Relaxed point defects in Ca4CdO5 (I4/m)

Each is one defect in a periodic cell, named by the atoms that it adds and removes. Nearby atoms may have rearranged, and its site needn't be the most stable one. Unless it was free, the lattice is the bulk crystal's, which may come from another functional.

Na in place of one Ca atom (Ca31Cd8NaO40, charge +1), loosely relaxed in r2SCAN:
80
Lattice="-7.5416 7.5416 0 -7.5416 -7.5416 0 -7.5416 0 9.5575" pbc="T T T"
Ca -4.61 -1.449 0.017
Ca -10.554 1.425 0.012
O -12.736 3.336 1.509
Ca -8.382 -5.304 2.333
Ca -6.706 -2.279 2.306
O -15.055 0.019 2.344
Ca -12.79 0.833 2.296
O -6.024 3.025 2.35
O -10.561 -6.054 2.372
Cd -11.294 -3.752 2.351
O -9.003 -3.008 2.356
Ca -14.251 -2.213 2.383
O -12.04 -1.454 2.368
O -4.466 -1.453 2.383
Ca -9.753 -0.776 2.382
O -7.504 -0.01 2.375
Ca -5.27 0.772 2.393
O -10.479 1.499 2.376
Ca -8.249 2.228 2.371
O -8.944 4.558 2.351
Ca -9.762 6.81 2.362
O -13.757 2.962 2.527
Cd -10.996 3.863 2.609
Ca -13.548 -4.53 4.728
O -11.278 -3.758 4.713
Ca -9.015 -2.997 4.732
Ca -12.054 -1.488 4.737
Cd -15.049 0.029 4.745
Ca -10.527 -6.024 4.755
O -14.286 -2.255 4.753
O -6.75 -2.284 4.759
O -17.334 -0.751 4.761
O -9.796 -0.765 4.77
Cd -7.514 -0.004 4.757
O -12.77 0.777 4.754
O -5.235 0.771 4.764
Ca -10.511 1.501 4.771
O -15.822 2.294 4.752
O -8.281 2.298 4.755
O -11.275 3.779 4.806
Ca -8.977 4.567 4.819
Ca -12.061 6.051 4.769
Ca -13.545 3.008 4.857
Cd -11.317 -3.766 6.986
O -13.528 -4.502 7.057
Ca -17.312 -0.764 7.141
O -15.074 0.022 7.134
Ca -12.825 0.762 7.138
O -10.548 1.481 7.143
Ca -8.294 2.247 7.142
Ca -14.277 5.315 7.132
O -12.044 6.051 7.141
Ca -12.823 -6.752 7.162
O -16.545 -3.004 7.156
O -9.065 -3.026 7.186
Ca -14.289 -2.257 7.167
O -12.036 -1.544 7.196
Ca -9.783 -0.772 7.163
O -7.533 -0.001 7.155
O -18.102 1.557 7.196
Ca -15.851 2.258 7.166
O -13.588 3.011 7.176
Cd -11.277 3.776 7.177
Na -13.801 -4.633 9.291
Cd -15.033 -7.482 9.534
O -15.932 -5.305 9.522
Ca -16.567 -3.012 9.536
O -14.357 -2.181 9.504
Ca -19.601 -1.533 9.531
O -9.868 -0.841 9.546
O -17.368 -0.736 9.533
Cd -15.094 0.007 9.53
O -20.309 0.694 9.501
O -12.805 0.751 9.533
Ca -10.558 1.503 9.521
O -15.895 2.32 9.548
Ca -13.536 2.995 9.54
O -11.3 3.76 9.537
Ca -16.427 4.602 9.532
O -14.295 5.258 9.529

Na in place of one Ca atom (Ca31Cd8NaO40, atomic moments summing to 0.4 μB), loosely relaxed in r2SCAN:
80
Lattice="-7.5416 7.5416 0 -7.5416 -7.5416 0 -7.5416 0 9.5575" pbc="T T T"
O -12.807 3.299 1.562
Ca -8.405 -5.31 2.336
Ca -6.706 -2.296 2.308
O -15.058 0.02 2.347
Ca -12.798 0.851 2.299
O -10.574 -6.054 2.377
Cd -11.294 -3.749 2.375
O -9.014 -3.011 2.36
Ca -14.255 -2.213 2.373
O -12.042 -1.458 2.373
O -4.472 -1.445 2.373
Ca -9.758 -0.775 2.37
O -7.507 -0.015 2.378
Ca -5.275 0.766 2.381
O -10.474 1.483 2.371
Ca -8.244 2.23 2.363
O -6.015 3.026 2.356
O -8.93 4.564 2.354
Ca -9.761 6.809 2.358
Cd -10.998 3.862 2.528
O -13.823 2.943 2.628
Ca -13.536 -4.525 4.737
O -14.29 -2.254 4.747
O -17.333 -0.755 4.748
Cd -15.047 0.03 4.743
O -8.285 2.295 4.741
Ca -10.534 -6.015 4.775
O -11.277 -3.756 4.782
Ca -9.02 -3 4.752
O -6.742 -2.277 4.757
Ca -12.052 -1.496 4.754
O -9.794 -0.761 4.761
Cd -7.512 -0.006 4.752
O -12.77 0.78 4.752
O -5.237 0.766 4.758
Ca -10.516 1.507 4.759
O -15.829 2.289 4.761
O -11.273 3.779 4.77
Ca -8.985 4.562 4.798
Ca -12.054 6.045 4.758
Ca -13.544 3.011 4.887
O -13.589 -4.523 7.031
O -16.545 -3.006 7.147
Ca -17.315 -0.763 7.14
Ca -9.778 -0.772 7.15
O -15.074 0.021 7.123
O -7.526 0.004 7.145
Ca -12.826 0.761 7.142
O -10.547 1.491 7.139
Ca -8.292 2.248 7.136
Ca -14.28 5.314 7.137
O -12.043 6.043 7.135
Ca -12.817 -6.748 7.155
Cd -11.321 -3.767 7.171
O -8.983 -2.996 7.152
Ca -14.282 -2.256 7.156
O -12.055 -1.472 7.163
O -18.076 1.487 7.164
Ca -15.851 2.263 7.163
O -13.572 3.015 7.191
Cd -11.271 3.779 7.17
Na -13.754 -4.612 9.27
Cd -15.038 -7.484 9.529
O -15.918 -5.29 9.525
Ca -16.568 -3.007 9.534
O -14.359 -2.174 9.501
Ca -19.594 -1.53 9.533
O -9.836 -0.802 9.537
O -17.367 -0.73 9.53
Cd -15.088 0.011 9.526
O -20.315 0.682 9.497
O -12.788 0.744 9.534
Ca -10.551 1.509 9.52
O -15.862 2.301 9.543
Ca -13.533 2.995 9.546
O -11.296 3.762 9.542
Ca -16.477 4.583 9.508
O -14.297 5.255 9.532
Ca -12.12 -1.509 9.552
Ca -18.113 1.482 9.551

Na in place of one Ca atom (Ca63Cd16NaO80, charge -1), relaxed in r2SCAN:
160
Lattice="7.5416 -7.5416 -9.5575 -7.5416 -7.5416 -9.5575 7.5416 7.5416 -9.5575" pbc="T T T"
O 5.259 -8.3 -23.894
Cd 7.544 -7.535 -23.9
Ca 4.542 -6.021 -23.9
O 6.779 -5.26 -23.887
Ca 9.06 -4.534 -23.886
Cd 3.732 -11.322 -21.472
O 3.009 -9.027 -21.506
Ca 5.282 -8.313 -21.502
O 7.54 -7.54 -21.504
Ca 2.251 -6.782 -21.501
O 4.531 -6.05 -21.506
Ca 6.774 -5.288 -21.502
O 9.029 -4.53 -21.493
Cd 3.771 -3.772 -21.505
O 6.052 -3.008 -21.505
Ca 8.306 -2.249 -21.501
Cd 0.021 -15.034 -19.115
Na 1.508 -12.07 -19.115
O 0.727 -9.733 -19.115
Ca 2.989 -9.099 -19.114
O 5.267 -8.296 -19.115
O 2.289 -6.773 -19.115
Ca 4.533 -6.031 -19.115
O 6.782 -5.262 -19.115
Ca 1.518 -4.538 -19.115
Ca 9.059 -4.535 -19.115
O 3.773 -3.779 -19.115
O 11.312 -3.769 -19.115
Ca 6.021 -3.01 -19.115
O 0.756 -2.289 -19.115
O 8.296 -2.281 -19.115
Ca 3.004 -1.521 -19.115
Ca 10.54 -1.519 -19.115
O 5.265 -0.763 -19.115
O 12.792 -0.766 -19.115
Ca -0.736 -12.822 -16.756
Cd 3.732 -11.322 -16.758
Ca 0.774 -9.821 -16.751
Ca 2.242 0.798 -16.759
O 1.495 -12.065 -16.652
O -1.492 -10.554 -16.727
O 3.009 -9.027 -16.724
Ca 5.282 -8.312 -16.728
O -0.002 -7.535 -16.709
O 7.54 -7.54 -16.725
Ca 2.25 -6.782 -16.729
O 4.531 -6.05 -16.723
Ca -0.767 -5.288 -16.724
Ca 6.774 -5.288 -16.727
O 1.489 -4.53 -16.723
O 9.029 -4.53 -16.736
Cd 3.771 -3.772 -16.724
O -1.491 -3.009 -16.726
O 6.052 -3.008 -16.725
Ca 0.765 -2.244 -16.729
Ca 8.307 -2.249 -16.729
O 3.011 -1.497 -16.722
O 10.553 -1.487 -16.726
Ca 5.279 -0.757 -16.729
Ca 12.836 -0.757 -16.729
O -0.001 0 -16.718
O 7.538 0 -16.723
Ca 9.788 0.766 -16.725
O 4.528 1.49 -16.726
O 12.066 1.491 -16.723
Ca -1.515 -10.548 -14.344
O 0.757 -9.817 -14.327
Ca 3.002 -9.062 -14.341
O -2.285 -8.302 -14.335
O 5.259 -8.299 -14.335
Cd -0.001 -7.545 -14.339
Cd 7.544 -7.535 -14.33
O 2.284 -6.778 -14.334
Ca -3.011 -6.02 -14.327
Ca 4.542 -6.021 -14.33
O -0.761 -5.257 -14.336
O 6.779 -5.26 -14.342
Ca 1.518 -4.535 -14.335
Ca 9.06 -4.534 -14.343
O 3.77 -3.769 -14.336
Ca -1.524 -3.003 -14.332
Ca 6.027 -3.007 -14.329
O 0.758 -2.282 -14.336
O 8.299 -2.274 -14.346
Ca 3.003 -1.512 -14.342
Ca 10.544 -1.52 -14.331
O 5.257 -0.761 -14.337
Cd 7.541 -0.003 -14.333
O 2.281 0.759 -14.329
O 9.825 0.763 -14.339
Ca 4.53 1.521 -14.344
O 6.781 2.284 -14.336
Ca 9.06 3.006 -14.337
O 3.774 3.775 -14.324
O 7.54 -7.541 -11.954
O 9.037 -4.524 -12.02
O -1.485 -3.008 -11.95
O 7.54 0.007 -11.963
O -4.53 -9.039 -11.95
O 3.011 -9.028 -11.946
Ca -2.262 -8.298 -11.943
Ca 5.294 -8.299 -11.943
O -0.004 -7.541 -11.949
Ca 2.247 -6.776 -11.948
Ca -5.3 -6.744 -11.913
O -3.014 -6.051 -11.946
O 4.525 -6.051 -11.95
Ca -0.778 -5.288 -11.943
Ca 6.806 -5.28 -11.916
O 1.486 -4.531 -11.946
Cd 3.776 -3.773 -11.943
O 6.05 -3.012 -11.946
Ca 8.315 -2.28 -11.921
Ca 0.769 -2.25 -11.948
O 3.014 -1.489 -11.948
Ca 5.298 -0.769 -11.943
Ca 2.252 0.764 -11.944
O 4.53 1.488 -11.948
Ca 6.775 2.254 -11.947
O 9.03 3.012 -11.949
Cd 3.772 3.773 -11.947
O 6.051 4.533 -11.946
Ca 8.307 5.298 -11.943
Cd -0.014 -7.535 -9.557
O -5.253 -6.849 -9.558
O 2.268 -6.784 -9.557
Ca -3.056 -5.999 -9.557
Ca 4.529 -6.024 -9.557
O -0.762 -5.262 -9.557
O 6.716 -5.286 -9.557
Ca 1.516 -4.535 -9.557
O 3.766 -3.769 -9.557
O -3.717 -3.749 -9.557
Ca -1.518 -3.003 -9.557
Ca 6.057 -3.022 -9.557
O 0.766 -2.28 -9.557
Ca 3.011 -1.523 -9.557
O 5.247 -0.758 -9.557
Cd 0.001 -0.002 -9.557
Cd 7.541 0.004 -9.557
O 2.281 0.761 -9.557
Ca 4.536 1.519 -9.557
O 6.78 2.28 -9.557
Ca 6.028 4.544 -9.557
Ca -0.778 -5.288 -7.171
O 1.486 -4.53 -7.169
Cd 3.777 -3.772 -7.171
O -1.485 -3.008 -7.164
Ca 0.768 -2.25 -7.167
O 3.013 -1.489 -7.166
Ca 5.297 -0.77 -7.171
Ca 2.251 0.764 -7.171
O 4.53 1.488 -7.167
Cd 3.772 3.773 -7.167
O 3.77 -3.769 -4.779
Ca -1.524 -3.003 -4.783
O 0.759 -2.283 -4.779
Ca 3.003 -1.512 -4.773
O 2.281 0.759 -4.786
O 3.774 3.775 -4.79
